Relaxed structures from a DFT study of the reaction Hf-O + H2 → Hf-H + H-O of one molecule with one Hf-O bond in amorphous HfO2

They can include metastable forms, forms that only their symmetry keeps from distorting, and reference structures, such as a clean host or a free molecule. Many lattices were held, and may come from another functional. Learned potentials proposed many of the starting structures, and made any amorphous part.

A cell of the film after the reaction (2 H, 36 Hf and 72 O atoms), relaxed in r2SCAN+rVV10:
110
Lattice="10.9357 -0.0286 -0.0295 -0.025 11.1974 -0.152 -0.031 -0.1551 10.9693" pbc="T T T"
Hf 2.221 6.073 -0.064
O 3.465 9.056 -0.001
O 4.357 6.316 0.107
Hf 10.401 8.082 0.138
O 10.279 0.875 0.295
O 7.735 0.673 0.441
Hf 8.144 5.61 0.489
Hf 5.121 8.148 1.018
O 9.292 4.048 1.071
O 2.159 0.147 1.2
O 2.83 4.514 1.151
O 1.256 7.336 1.165
O 4.239 2.429 1.301
Hf 4.855 4.422 1.269
O 5.52 10.304 1.273
Hf 5.978 1.189 1.406
O 6.67 6.808 1.364
Hf 2.009 9.242 1.518
Hf 2.268 2.223 1.608
O 9.54 6.868 1.58
Hf 9.075 10.869 1.57
O 0.542 3.347 1.803
O 6.48 3.117 1.935
O 10.717 9.319 1.975
O 3.473 7.958 2.264
O 8.17 9.33 2.63
O 8.094 5.244 2.849
O 7.635 0.674 2.853
Hf 10.211 4.412 2.959
O 5.118 5.173 3.107
O 5.655 8.413 3.057
O 5.173 0.716 3.313
O 10.044 0.322 3.418
Hf 9.68 8.009 3.403
Hf 6.418 10.251 3.357
O 2.01 1.52 3.53
Hf 6.678 6.658 3.486
O 2.286 9.771 3.549
Hf 7.149 3.635 3.711
O 9.075 3.033 3.851
O 10.626 6.227 3.979
Hf 3.784 8.363 4.25
Hf 0.802 11.023 4.189
O 0.816 4.055 4.41
O 8.108 7.446 4.596
O 2.768 6.512 4.679
O 10.699 9.15 4.726
O 4.141 3.114 4.791
Hf 8.776 1.165 4.887
O 6.881 2.211 5.076
O 6.593 5.035 5.079
O 5.293 7.097 5.056
O 4.937 10.016 5.091
O 7.249 10.903 5.095
Hf 5.01 1.341 5.162
Hf 4.306 5.194 5.195
O 0.191 1.618 5.288
Hf 2.003 2.619 5.3
Hf 1.024 5.785 5.508
O 3.175 0.874 5.931
O 2.901 8.662 6.137
O 9.477 11.013 6.214
O 2.614 4.477 6.265
O 1.07 10.83 6.265
H 2.277 8.037 6.545
O 9.112 2.393 6.609
Hf 6.81 6.389 6.672
O 0.362 7.326 6.685
Hf 10.676 9.293 6.828
Hf 6.369 10.174 6.778
O 7.041 8.351 7.039
O 4.917 5.624 7.052
Hf 2.924 10.486 7.083
O 5.56 0.97 7.184
O 8.557 5.465 7.2
Hf 10.728 1.253 7.261
O 1.553 2.321 7.403
O 0.388 4.903 7.377
H 1.457 9.27 7.902
O 4.707 9.774 7.942
Hf 8.439 3.533 8.122
O 6.446 3.88 8.077
O 9.46 8.267 8.094
Hf 2.1 4.075 8.307
Hf 10.175 6.305 8.277
O 7.465 10.411 8.501
O 10.613 10.892 8.548
O 6.575 6.594 8.744
Hf 5.601 2.142 8.772
O 10.004 2.134 9.023
O 4.015 3.413 8.956
O 3.006 5.803 8.962
Hf 5.058 5.327 9.116
O 2.822 -0.122 9.166
O 7.562 1.931 9.153
Hf 7.645 8.385 9.165
O 9.332 4.551 9.63
Hf 8.769 0.376 9.738
O 0.469 6.813 9.789
Hf 4.541 10.178 9.926
O 1.086 4.37 10.049
O 8.751 6.923 10.126
O 5.934 8.7 10.199
Hf 1.106 0.018 10.324
O 5.266 0.86 10.336
O 1.513 1.993 10.658
O 6.255 4.48 10.716
O 0.852 9.349 10.695
O 8.93 9.503 10.65
Hf 10.64 3.077 10.776

A cell of the film with the gas or its products, at a minimum along the reaction's path (2 H, 36 Hf and 72 O atoms), relaxed in r2SCAN+rVV10:
110
Lattice="10.9357 -0.0286 -0.0295 -0.025 11.1974 -0.152 -0.031 -0.1551 10.9693" pbc="T T T"
O 3.474 8.997 -0.008
O 4.388 6.326 0.081
Hf 10.407 8.072 0.102
O 10.309 0.839 0.304
O 7.743 0.672 0.448
Hf 8.15 5.579 0.495
O 2.881 4.491 0.982
Hf 5.124 8.141 1.049
O 2.252 0.133 1.107
O 9.286 4.011 1.072
O 1.26 7.323 1.135
Hf 4.889 4.422 1.238
O 4.259 2.424 1.294
O 5.564 10.274 1.337
Hf 5.976 1.162 1.389
O 6.661 6.767 1.387
O 9.542 6.844 1.546
Hf 2.023 9.223 1.496
Hf 2.281 2.215 1.55
Hf 9.12 10.868 1.581
O 0.586 3.42 1.783
O 6.502 3.091 1.914
O 10.714 9.293 1.927
O 3.472 7.95 2.278
O 8.178 9.324 2.617
O 7.675 0.664 2.869
O 8.112 5.223 2.867
Hf 10.203 4.411 2.969
H 2.497 4.221 3.139
O 5.144 5.115 3.112
O 5.657 8.396 3.105
O 5.199 0.722 3.308
Hf 9.692 7.986 3.345
Hf 6.435 10.226 3.323
O 10.104 0.285 3.439
H 3.085 3.806 3.361
O 1.927 1.553 3.453
Hf 6.679 6.642 3.507
O 2.301 9.793 3.49
Hf 7.138 3.612 3.706
O 9.067 3 3.839
O 10.684 6.246 3.918
Hf 0.877 11.002 4.246
Hf 3.717 8.328 4.328
O 0.672 4.05 4.531
O 2.78 6.442 4.618
O 8.137 7.444 4.567
O 10.691 9.163 4.667
Hf 8.786 1.155 4.861
O 4.205 3.072 4.928
O 6.892 2.207 5.098
O 6.611 5.029 5.081
O 5.292 7.083 5.087
O 7.19 10.935 5.093
Hf 5.039 1.28 5.168
Hf 4.317 5.168 5.208
O 4.869 10.059 5.198
O 0.234 1.532 5.339
Hf 1.993 2.628 5.257
Hf 1.025 5.833 5.523
O 3.055 0.793 5.668
O 2.745 8.688 6.049
O 2.6 4.476 6.24
O 9.437 10.963 6.198
O 1.082 10.666 6.459
O 9.147 2.331 6.616
O 0.144 7.307 6.629
Hf 6.806 6.369 6.68
Hf 10.507 9.275 6.718
Hf 6.434 10.141 6.799
Hf 3.157 10.403 6.811
O 7.132 8.33 7.008
O 4.925 5.589 7.058
O 5.38 0.885 7.225
O 8.538 5.421 7.204
Hf 10.774 1.194 7.292
O 1.581 2.3 7.376
O 0.414 4.931 7.39
O 4.785 9.633 7.908
Hf 8.434 3.482 8.111
O 6.441 3.834 8.078
O 9.471 8.287 8.171
Hf 2.097 4.065 8.287
Hf 10.143 6.293 8.267
O 7.483 10.391 8.512
O 10.604 10.827 8.554
O 6.555 6.602 8.737
Hf 5.574 2.107 8.78
O 2.727 10.81 8.847
O 3.021 5.787 8.931
O 10.013 2.091 9.029
O 4.013 3.389 8.96
O 7.547 1.866 9.113
Hf 5.059 5.307 9.112
Hf 7.64 8.368 9.195
O 9.314 4.502 9.627
O 0.478 6.815 9.746
Hf 8.789 0.348 9.76
Hf 4.48 10.107 9.841
O 1.072 4.375 10.017
O 8.741 6.884 10.118
O 5.939 8.709 10.23
Hf 1.152 -0.012 10.269
O 5.215 0.783 10.319
O 1.512 1.976 10.606
O 6.272 4.456 10.697
O 0.864 9.333 10.66
O 8.921 9.486 10.667
Hf 10.646 3.085 10.764
Hf 2.207 5.933 10.851

A cell of the film after the reaction (2 H, 36 Hf and 72 O atoms), relaxed in r2SCAN+rVV10:
110
Lattice="10.9357 -0.0286 -0.0295 -0.025 11.1974 -0.152 -0.031 -0.1551 10.9693" pbc="T T T"
O 3.353 8.691 -0.099
O 4.479 6.271 0.031
Hf 10.38 8.083 0.142
O 10.305 0.712 0.389
O 7.697 0.639 0.48
Hf 8.157 5.591 0.531
O 2.539 0.004 0.931
O 9.372 4.039 1.037
Hf 5.117 8.119 1.047
O 1.205 7.352 1.134
O 4.184 2.512 1.157
Hf 4.895 4.435 1.241
O 2.849 4.971 1.217
O 5.418 10.252 1.322
Hf 5.925 1.142 1.38
O 6.692 6.833 1.39
Hf 1.996 9.209 1.541
Hf 2.302 2.038 1.632
O 9.536 6.862 1.592
Hf 9.07 10.846 1.638
H 2.076 4.581 1.682
O 0.711 3.496 1.768
O 6.433 3.066 1.925
O 10.677 9.303 2.007
O 3.459 7.955 2.28
O 8.121 9.302 2.702
O 8.088 5.207 2.81
O 7.591 0.646 2.875
Hf 10.215 4.413 2.962
O 5.166 5.149 3.084
O 5.625 8.406 3.116
H 2.746 3.314 3.162
O 5.136 0.744 3.311
O 1.789 1.184 3.355
Hf 9.649 7.963 3.397
Hf 6.367 10.242 3.374
O 10.009 0.29 3.519
Hf 6.664 6.658 3.5
O 2.209 9.711 3.555
Hf 7.124 3.612 3.697
O 9.066 3.003 3.82
O 10.647 6.222 3.959
Hf 0.752 10.922 4.324
Hf 3.696 8.321 4.359
O 0.687 4.04 4.474
O 2.773 6.435 4.662
O 8.112 7.369 4.651
O 10.63 9.096 4.737
Hf 8.762 1.181 4.93
Hf 2.121 2.616 4.871
O 4.362 3.101 4.864
O 6.634 5.04 5.046
O 6.946 2.251 5.146
O 5.285 7.077 5.074
O 7.144 10.987 5.138
Hf 5.106 1.301 5.208
Hf 4.343 5.156 5.197
O 4.868 10.083 5.201
O 0.405 1.567 5.397
Hf 1.031 5.786 5.534
O 3.118 0.915 5.716
O 2.803 8.709 6.105
O 2.623 4.357 6.178
O 9.505 10.983 6.152
O 1.102 10.644 6.482
Hf 6.874 6.388 6.634
O 9.217 2.35 6.657
O 0.183 7.303 6.652
Hf 10.501 9.261 6.78
Hf 3.162 10.455 6.823
Hf 6.414 10.174 6.87
O 5.008 5.549 7.028
O 7.058 8.355 7.019
O 8.572 5.391 7.189
O 5.409 0.933 7.259
Hf 10.86 1.224 7.329
O 0.473 4.927 7.406
O 1.597 2.209 7.815
O 4.77 9.745 7.994
O 6.481 3.822 8.139
O 9.403 8.246 8.141
Hf 8.471 3.467 8.152
Hf 2.183 4.066 8.247
Hf 10.158 6.283 8.267
O 7.555 10.392 8.516
O 10.587 10.8 8.556
O 6.627 6.595 8.717
Hf 5.59 2.102 8.841
O 3.115 5.864 8.826
O 2.654 10.741 8.848
O 10.02 2.063 9.131
O 4.069 3.432 9.064
Hf 5.132 5.313 9.088
O 7.56 1.865 9.167
Hf 7.615 8.376 9.236
O 9.457 4.542 9.566
O 0.512 6.944 9.696
Hf 8.802 0.356 9.822
Hf 4.315 10.085 9.951
O 1.26 4.484 10.066
O 8.757 6.876 10.144
O 5.873 8.723 10.221
Hf 1.111 -0.007 10.255
O 5.187 0.74 10.329
O 1.487 1.942 10.723
Hf 10.784 3.213 10.723
Hf 2.295 6.253 10.696
O 0.805 9.384 10.744
O 8.871 9.45 10.716
O 6.357 4.474 10.759

A cell of the film with the gas or its products, at a minimum along the reaction's path (2 H, 36 Hf and 72 O atoms), relaxed in r2SCAN+rVV10:
110
Lattice="10.5653 0.1429 -0.1577 0.1421 10.8623 -0.1032 -0.16 -0.1012 11.0849" pbc="T T T"
O 1.923 2.601 -0.03
Hf 7.638 8.913 0.03
O 4.54 1.237 0.102
O 4.315 3.833 0.229
Hf 1.529 9.347 0.291
O 8.521 10.754 0.348
Hf 0.084 6.233 0.443
O 6.949 2.342 0.486
O 0.35 0.257 0.658
Hf 5.456 5.887 0.817
O 10.454 4.3 0.948
O 6.163 7.782 1.017
Hf 8.45 3.65 1.197
Hf 2.43 4.156 1.291
Hf 4.322 10.522 1.329
O 0.505 8.122 1.451
Hf 5.272 2.608 1.648
O 3.657 5.918 1.582
O 6.27 10.247 1.68
O 9.244 1.964 2.017
O 6.49 4.411 1.962
O 9.63 6.307 2.043
O 2.298 10.264 1.993
O 8.296 8.925 2.127
Hf 7.905 0.344 2.352
Hf 0.541 0.964 2.528
O 3.861 1.39 2.489
O 1.666 5.534 2.607
O 1.4 2.875 2.807
O 3.987 3.794 2.958
O 5.512 6.481 3.01
Hf 9.922 8 3.05
O 4.386 9.169 3.042
O 6.582 1.838 3.061
Hf 6.343 8.482 3.102
O 8.652 4.234 3.167
O 9.864 10.738 3.273
Hf 0.084 4.575 3.461
Hf 3.588 5.748 3.682
O 7.847 7.113 3.824
Hf 6.962 5.203 3.914
O 1.245 8.664 4.112
O 1.734 0.759 4.155
Hf 2.85 9.867 4.195
O 7.322 10.457 4.151
Hf 3.019 2.371 4.253
O 0.126 6.245 4.591
O 4.251 0.531 4.812
O 2.42 4.36 4.904
Hf 6.308 1.442 5.035
O 10.487 3.647 5.082
O 9.584 8.482 5.09
O 5.131 5.406 5.172
O 3.108 7.241 5.179
O 5.993 8.068 5.233
O 6.845 3.497 5.252
Hf 9.21 10.528 5.265
O 8.263 5.44 5.61
O 8.253 1.542 5.792
O 4.653 2.664 5.781
Hf 1.104 7.457 5.815
Hf 7.877 7.479 5.915
Hf 8.786 3.553 6.166
O 0.125 0.277 6.295
O 2.834 10.098 6.311
O 2.305 2.113 6.363
Hf 4.664 7.209 6.585
Hf 1.411 3.909 6.672
O 8.014 9.475 6.667
Hf 3.881 0.885 6.817
Hf 5.513 4.224 6.864
O 5.874 0.623 6.957
O 1.323 5.935 7.253
O 6.402 6.274 7.299
O 0.627 8.707 7.347
O 3.949 5.293 7.496
O 10.209 3.721 7.601
O 8.928 7.039 7.673
O 5.337 8.863 7.708
Hf 1.317 10.694 7.739
H 9.336 0.631 7.752
H 9.283 10.777 7.773
O 7.413 3.974 7.952
Hf 6.842 10.162 8.148
O 3.286 7.662 8.189
O 5.025 2.859 8.634
O 2.984 0.666 8.662
O 2.15 3.729 8.689
Hf 10.096 8.206 8.787
O 7.498 1.047 9.033
O 0.305 1.39 9.032
Hf 2.568 5.892 8.998
Hf 7.78 5.938 9.01
O 8.568 9.527 9.235
O 0.505 9.832 9.546
Hf 6.847 2.793 9.607
Hf 4.697 8.246 9.59
O 9.675 5.265 9.684
O 6.609 7.397 9.682
Hf 0.222 3.364 9.801
Hf 3.373 2.28 9.865
Hf 9.364 0.553 10.014
O 5.99 9.806 10.033
O 1.1 7.382 10.067
O 4.21 6.329 10.192
O 8.996 2.643 10.345
O 8.981 7.437 10.524
O 7.053 4.729 10.592
O 1.581 5.061 10.732
O 3.367 9.209 10.914

A cell of the film with the gas or its products, at a minimum along the reaction's path (2 H, 36 Hf and 72 O atoms), relaxed in r2SCAN+rVV10:
110
Lattice="10.5653 0.1429 -0.1577 0.1421 10.8623 -0.1032 -0.16 -0.1012 11.0849" pbc="T T T"
O 1.917 2.574 -0.038
Hf 7.642 8.881 0.031
O 4.537 1.212 0.112
O 4.31 3.812 0.221
Hf 1.545 9.303 0.309
O 8.522 10.716 0.358
O 6.944 2.322 0.479
Hf 0.088 6.213 0.454
O 0.356 0.21 0.678
Hf 5.459 5.857 0.822
O 10.456 4.269 0.952
O 6.168 7.751 1.001
Hf 8.45 3.615 1.201
Hf 2.421 4.126 1.29
Hf 4.326 10.494 1.34
O 0.532 8.08 1.476
Hf 5.258 2.582 1.639
O 3.653 5.892 1.577
O 6.273 10.206 1.657
O 9.24 1.92 2.016
O 6.492 4.377 1.966
O 9.624 6.275 2.044
O 2.303 10.233 2.014
O 8.296 8.878 2.121
Hf 7.904 0.298 2.361
Hf 0.531 0.921 2.545
O 3.853 1.361 2.501
O 1.661 5.502 2.6
O 1.395 2.835 2.808
O 3.977 3.764 2.95
O 6.562 1.792 3.026
O 5.515 6.447 3.005
O 4.391 9.139 3.044
Hf 9.924 7.969 3.055
Hf 6.35 8.461 3.109
O 8.653 4.191 3.177
O 9.867 10.66 3.263
Hf 0.085 4.541 3.462
Hf 3.591 5.722 3.676
O 7.847 7.074 3.829
Hf 6.961 5.172 3.918
O 1.242 8.64 4.125
O 7.269 10.362 4.12
O 1.697 0.721 4.192
Hf 2.85 9.834 4.197
Hf 2.998 2.341 4.255
O 0.137 6.206 4.59
O 4.232 0.49 4.817
O 2.426 4.335 4.895
Hf 6.277 1.416 4.986
O 10.514 3.605 5.083
O 9.593 8.431 5.097
O 5.128 5.378 5.168
O 3.116 7.224 5.174
O 5.999 8.029 5.236
O 6.831 3.475 5.278
Hf 9.17 10.478 5.255
O 8.274 1.533 5.422
O 8.28 5.397 5.614
O 4.636 2.636 5.765
Hf 1.109 7.424 5.816
Hf 7.882 7.434 5.916
Hf 8.806 3.492 6.136
O 2.796 10.097 6.313
O 10.468 0.391 6.394
O 2.3 2.079 6.374
Hf 4.669 7.185 6.583
O 8.009 9.46 6.642
Hf 1.439 3.903 6.679
Hf 3.886 0.863 6.822
O 5.909 0.629 6.937
Hf 5.514 4.191 6.861
O 1.352 5.923 7.26
O 6.406 6.245 7.291
O 0.671 8.657 7.362
H 8.625 1.812 7.51
O 3.951 5.267 7.492
H 9.353 1.963 7.633
O 10.254 3.801 7.596
O 8.932 7.022 7.678
O 5.342 8.858 7.698
Hf 1.327 10.643 7.789
O 7.405 3.952 7.957
Hf 6.871 10.147 8.133
O 3.306 7.643 8.197
O 5.028 2.821 8.627
O 2.996 0.644 8.672
O 2.17 3.703 8.697
Hf 10.112 8.187 8.785
O 7.517 1.007 9.045
O 0.269 1.355 9.048
Hf 2.585 5.876 9.007
Hf 7.779 5.899 8.993
O 8.633 9.564 9.175
Hf 6.848 2.766 9.61
Hf 4.72 8.23 9.588
O 0.539 9.806 9.565
O 9.658 5.254 9.708
O 6.639 7.385 9.659
Hf 0.223 3.36 9.797
Hf 3.375 2.262 9.866
Hf 9.376 0.523 10.046
O 6.019 9.784 10.018
O 1.118 7.359 10.077
O 4.234 6.307 10.188
O 8.992 2.63 10.342
O 9.018 7.466 10.535
O 7.041 4.708 10.587
O 1.574 5.033 10.729
O 3.382 9.183 10.923

A cell of the film after the reaction (2 H, 36 Hf and 72 O atoms), relaxed in r2SCAN+rVV10:
110
Lattice="10.5653 0.1429 -0.1577 0.1421 10.8623 -0.1032 -0.16 -0.1012 11.0849" pbc="T T T"
O 3.513 9.296 -0.124
O 1.904 2.608 0.002
O 4.508 1.226 0.132
Hf 7.624 8.936 0.053
O 4.286 3.827 0.264
Hf 10.613 6.388 0.302
Hf 1.513 9.348 0.326
O 8.511 10.776 0.363
O 6.916 2.339 0.482
O 0.335 0.256 0.669
Hf 5.438 5.874 0.834
O 10.437 4.301 0.976
O 6.176 7.758 1.044
Hf 8.432 3.636 1.204
Hf 2.408 4.16 1.32
Hf 4.316 10.516 1.355
O 0.473 8.129 1.473
O 3.638 5.916 1.609
Hf 5.258 2.597 1.668
O 6.26 10.232 1.732
O 9.222 1.96 2.034
O 6.474 4.39 1.976
O 2.287 10.263 2.04
O 9.629 6.315 2.079
O 8.288 8.936 2.165
Hf 7.918 0.325 2.396
Hf 0.501 0.958 2.53
O 3.844 1.384 2.523
O 1.659 5.524 2.658
O 1.382 2.864 2.843
O 3.982 3.789 2.99
O 5.501 6.457 3.027
O 6.567 1.81 3.087
Hf 9.905 8.011 3.091
Hf 6.333 8.447 3.118
O 4.372 9.127 3.051
O 8.635 4.229 3.174
O 9.852 10.769 3.355
Hf 0.061 4.577 3.492
Hf 3.575 5.745 3.708
O 7.832 7.092 3.845
Hf 6.946 5.176 3.93
O 1.222 8.653 4.125
O 1.698 0.748 4.198
Hf 2.852 9.818 4.195
O 7.344 10.457 4.234
Hf 3.018 2.379 4.276
O 0.098 6.245 4.632
O 4.222 0.507 4.833
O 2.414 4.355 4.939
Hf 6.274 1.435 5.071
O 10.462 3.636 5.114
O 9.549 8.495 5.129
O 5.112 5.398 5.2
O 3.1 7.263 5.191
O 5.965 8.05 5.244
O 6.818 3.48 5.269
H 0.814 0.676 5.367
Hf 9.104 10.512 5.442
O 8.24 5.411 5.627
O 4.619 2.648 5.817
Hf 1.095 7.457 5.841
O 8.204 1.54 5.881
Hf 7.849 7.438 5.937
O 0.177 0.422 6.11
Hf 8.761 3.541 6.217
O 2.733 10.109 6.302
O 2.269 2.103 6.378
Hf 4.647 7.215 6.614
Hf 1.389 3.915 6.703
O 7.909 9.398 6.716
Hf 3.82 0.834 6.845
Hf 5.485 4.216 6.886
O 5.819 0.61 6.987
O 1.317 5.935 7.268
O 6.394 6.292 7.316
O 0.618 8.721 7.34
O 3.942 5.297 7.529
O 10.194 3.735 7.636
O 8.933 7.022 7.691
O 5.273 8.897 7.728
H 9.716 10.805 7.653
Hf 1.166 10.74 7.779
O 7.389 3.987 7.966
O 3.259 7.656 8.214
Hf 6.815 10.168 8.188
O 2.905 0.66 8.687
O 5.011 2.848 8.674
O 2.135 3.735 8.717
Hf 10.065 8.249 8.783
O 7.546 1.064 8.957
Hf 2.545 5.896 9.029
Hf 7.759 5.96 9.043
O 0.298 1.429 9.073
O 8.521 9.517 9.28
Hf 6.851 2.786 9.611
Hf 4.666 8.256 9.611
O 0.538 9.823 9.589
O 9.631 5.253 9.727
O 6.581 7.429 9.685
Hf 0.199 3.378 9.849
Hf 9.351 0.535 9.934
Hf 3.345 2.27 9.887
O 1.048 7.378 10.071
O 5.954 9.827 10.068
O 4.188 6.335 10.219
O 8.972 2.64 10.368
O 8.944 7.434 10.534
O 7.011 4.732 10.599
O 1.554 5.071 10.765

A cell of the film after the reaction (2 H, 36 Hf and 72 O atoms), relaxed in r2SCAN+rVV10:
110
Lattice="10.9357 -0.0286 -0.0295 -0.025 11.1974 -0.152 -0.031 -0.1551 10.9693" pbc="T T T"
Hf 2.102 5.896 -0.049
Hf 10.424 8.07 0.089
O 3.548 9.092 0.093
O 10.304 0.815 0.29
O 7.758 0.698 0.465
Hf 8.151 5.676 0.58
O 4.141 6.375 0.681
O 9.293 4.061 1.041
O 2.801 4.324 1.135
Hf 5.245 8.32 1.145
O 2.15 0.093 1.156
Hf 4.856 4.285 1.218
O 1.308 7.288 1.157
Hf 5.982 1.146 1.426
O 4.241 2.301 1.428
O 5.721 10.291 1.429
H 3.707 6.732 1.545
O 6.808 7.052 1.481
Hf 2.018 9.218 1.52
Hf 2.242 2.178 1.571
O 9.6 6.896 1.571
Hf 9.121 10.874 1.594
O 6.531 3.094 1.827
O 0.514 3.33 1.765
O 10.735 9.299 1.915
O 3.504 7.997 2.354
O 8.216 9.376 2.717
O 8.096 5.254 2.826
O 7.695 0.713 2.909
Hf 10.209 4.413 2.936
O 5.196 5.097 3.078
O 5.664 8.469 3.214
O 10.118 0.298 3.43
O 5.218 0.721 3.372
Hf 9.695 8.007 3.365
Hf 6.476 10.275 3.44
O 1.905 1.558 3.47
Hf 6.676 6.674 3.518
O 2.311 9.812 3.512
Hf 7.12 3.636 3.658
O 9.06 3.044 3.837
O 10.659 6.24 3.917
Hf 0.877 11.008 4.257
O 0.755 4.07 4.422
Hf 3.733 8.368 4.386
O 2.799 6.47 4.602
O 8.145 7.418 4.602
O 10.719 9.159 4.674
Hf 8.812 1.191 4.85
O 4.104 3.102 4.772
O 6.857 2.276 5.099
O 6.627 5.03 5.056
O 5.291 7.082 5.105
Hf 5.011 1.362 5.199
Hf 1.969 2.643 5.241
Hf 4.319 5.163 5.167
O 4.888 10.069 5.22
O 7.216 11.013 5.176
O 0.197 1.543 5.33
Hf 1.034 5.858 5.477
O 3.041 0.824 5.67
O 2.735 8.715 6.083
O 2.585 4.52 6.193
O 9.455 10.941 6.185
O 1.088 10.681 6.465
O 9.148 2.33 6.601
Hf 6.826 6.39 6.635
O 0.144 7.303 6.625
Hf 10.523 9.264 6.738
Hf 6.42 10.138 6.815
Hf 3.168 10.444 6.816
O 4.977 5.521 7.02
O 7.188 8.341 6.994
O 5.303 0.794 7.24
O 8.509 5.381 7.216
Hf 10.75 1.161 7.289
O 0.43 4.945 7.333
O 1.493 2.317 7.355
O 4.765 9.528 7.874
Hf 8.44 3.413 8.131
O 3.96 3.218 8.219
O 6.459 3.767 8.234
Hf 2.113 4.042 8.198
O 9.505 8.258 8.212
Hf 10.132 6.239 8.258
O 7.436 10.335 8.553
O 10.598 10.783 8.557
O 6.512 6.603 8.683
Hf 5.467 2.042 8.826
O 2.733 10.805 8.844
O 7.493 1.757 9.024
O 9.949 2.021 9.029
Hf 5.177 5.114 9.039
O 3.179 5.597 9.205
Hf 7.634 8.317 9.178
O 9.378 4.457 9.563
Hf 8.757 0.299 9.759
O 0.465 6.694 9.785
Hf 4.481 10.058 9.774
O 1.068 4.238 9.966
O 8.748 6.863 10.119
Hf 1.139 -0.052 10.277
H 4.788 3.402 10.272
O 5.953 8.691 10.255
O 5.181 0.702 10.362
O 1.516 1.916 10.601
O 0.919 9.259 10.625
O 8.919 9.468 10.694
Hf 10.609 3.011 10.755
O 6.3 4.924 10.861

A cell of the film after the reaction (2 H, 36 Hf and 72 O atoms), relaxed in r2SCAN+rVV10:
110
Lattice="10.7145 0.1973 -0.1359 0.1943 10.854 0.1814 -0.1322 0.1813 10.7208" pbc="T T T"
Hf 9.016 0.286 -0.106
O 6.841 1.933 0.026
Hf 9.894 4.232 0.127
Hf 9.049 7.79 0.087
Hf 6.309 9.559 0.226
Hf 1.692 1.046 0.25
O 10.069 2.235 0.341
O 2.388 8.34 0.304
O 5.736 5.934 0.404
O 3.949 3.911 0.496
O 8.045 4.663 0.611
O 8.29 9.434 1.043
O 3.263 10.659 1.022
O 0.399 10.552 1.164
Hf 4.123 7.127 1.328
O 0.135 7.567 1.252
O 2.299 6.152 1.668
O 6.045 8.077 1.744
O 8.562 0.805 1.779
O 1.502 2.314 1.79
Hf 2.483 4.12 1.831
O 10.693 4.984 1.796
O 8.431 6.987 1.866
O 6.168 10.671 1.925
O 6.273 3.72 2.074
Hf 1.592 9.037 2.084
Hf 6.827 1.782 2.259
Hf 6.829 5.695 2.293
Hf 10.307 1.674 2.511
O 4.53 1.704 2.735
O 3.504 8.55 2.663
O 4.693 5.845 2.854
Hf 10.211 6.579 2.944
Hf 4.243 10.559 2.962
O 8.714 2.759 3.107
Hf 7.227 8.792 3.232
O 2.123 10.676 3.286
O 0.628 8.1 3.656
O 2.988 3.815 3.788
O 8.285 5.32 3.781
O 6.42 7.001 4.045
O 8.925 7.759 4.242
O 5.646 9.593 4.161
O 8.379 10.207 4.162
O 10.621 11.052 4.191
O 0.442 2.453 4.309
O 6.433 1.664 4.366
O 0.188 5.113 4.489
Hf 4.418 2.342 4.649
Hf 9.409 3.885 4.673
O 3.731 0.172 4.817
Hf 4.535 6.121 4.892
Hf 1.516 0.458 5.009
Hf 10.166 9.197 4.969
O 5.128 4.154 5.327
Hf 7.702 0.58 5.429
Hf 1.697 4 5.468
O 2.588 2.103 5.592
O 2.626 5.824 5.647
Hf 7.717 6.69 5.638
O 8.883 2.131 5.737
O 3.857 7.967 5.772
O 7.095 8.707 5.979
O 1.238 9.476 6.183
Hf 5.039 9.544 6.15
O 8.502 4.932 6.366
O 0.071 7.19 6.373
O 5.965 6.152 6.46
O -0.013 3.807 6.657
Hf 2.012 7.471 6.825
O 9.306 10.111 6.771
O 0.755 1.049 6.978
O 4.753 2.053 6.962
O 6.632 10.923 7.106
Hf 5.786 4.182 7.345
O 2.47 3.622 7.395
O 8.543 7.284 7.517
O 3.543 10.41 7.487
Hf 9.438 2.685 7.596
Hf 2.694 1.587 7.687
Hf 10.06 5.895 7.656
O 7.352 2.708 7.829
Hf 7.701 9.123 7.943
O 5.668 8.618 7.968
O 4.291 5.435 8.098
Hf 0.268 10.143 8.188
O 1.403 5.963 8.302
H 3.556 7.814 8.283
Hf 5.959 1.392 8.624
O 1.421 8.501 8.625
O 9.703 1.109 8.779
O 9.651 4.216 8.827
O 6.665 5.191 8.948
O 4.957 3.208 9.075
Hf 5.503 6.865 9.067
Hf 2.878 4.394 9.215
H 3.247 7.014 9.224
Hf 3.29 9.556 9.386
O 1.794 10.95 9.369
O 9.638 9.44 9.476
O 7.437 10.742 9.534
O 2.383 2.396 9.551
O 9.96 6.524 9.744
O 4.86 10.948 9.726
O 7.198 8.054 9.772
O 3.254 6.415 10.055
O 4.69 8.435 10.375
Hf 1.199 6.795 10.475
O 1.276 4.679 10.582
Hf 5.981 4.068 10.671
